Relaxed surfaces of Ba2N (R-3m)

Miller indices refer to the conventional cell with roughly a = 4.0 Å, c = 22.5 Å. A slab's termination, or an adsorbate's site, needn't be the most stable one. Unless it was free, the lattice is the bulk crystal's, which may come from another functional.

A (0001) slab (4 Ba and 2 N atoms), relaxed in r2SCAN+rVV10:
6
Lattice="3.9797 0 0 -1.9898 3.4465 0 0 0 26.3667" pbc="T T F"
Ba 0 0 7.955
N 0 2.298 9.376
Ba 1.99 1.149 10.936
Ba 0 2.298 15.43
N 1.99 1.149 16.99
Ba 0 0 18.412

A (0 1 -1 11) slab (18 Ba and 9 N atoms), relaxed in r2SCAN+rVV10:
27
Lattice="3.9797 0 0 1.9898 14.7403 0 0 0 33.73" pbc="T T F"
Ba 3.98 4.562 9.615
Ba 1.99 0.66 9.852
N 1.99 3.121 10.515
Ba 1.99 12.087 11.357
N 3.98 0.032 11.695
Ba 3.98 2.677 12.345
Ba 3.98 8.915 13.03
N 3.98 11.704 13.163
Ba 3.98 14.384 13.534
N 1.99 8.741 14.865
Ba 1.99 5.986 14.974
Ba 1.99 11.41 15.071
Ba 3.98 8.547 16.79
Ba 3.98 3.138 16.94
N 3.98 5.842 16.865
Ba 1.99 0.274 18.659
Ba 1.99 5.699 18.756
N 1.99 2.944 18.865
Ba 1.99 12.04 20.196
N 1.99 14.721 20.567
Ba 3.98 2.769 20.7
Ba 3.98 9.007 21.385
N 3.98 11.652 22.035
Ba 3.98 14.337 22.373
N 1.99 8.563 23.215
Ba 1.99 11.024 23.878
Ba 3.98 7.122 24.115

A (1 0 -1 10) slab (16 Ba and 8 N atoms), relaxed in r2SCAN+rVV10:
24
Lattice="3.9797 0 0 0 13.768 0 0 0 30.3155" pbc="T T F"
Ba 0 8.897 8.06
N 1.99 7.318 8.964
Ba 0 5.55 9.114
Ba 1.99 11.989 9.765
N 0 10.294 10.392
Ba 1.99 8.484 11.249
Ba 0 1.22 11.643
N 1.99 13.178 12.226
Ba 0 11.435 12.904
Ba 1.99 4.076 13.602
N 0 2.258 14.129
Ba 1.99 0.51 14.754
Ba 0 6.895 15.562
N 1.99 5.147 16.186
Ba 0 3.329 16.714
Ba 1.99 9.738 17.411
N 0 7.995 18.089
Ba 1.99 6.185 18.672
Ba 0 12.689 19.066
N 1.99 10.879 19.923
Ba 0 9.185 20.55
Ba 1.99 1.855 21.202
N 0 0.087 21.351
Ba 1.99 12.276 22.256
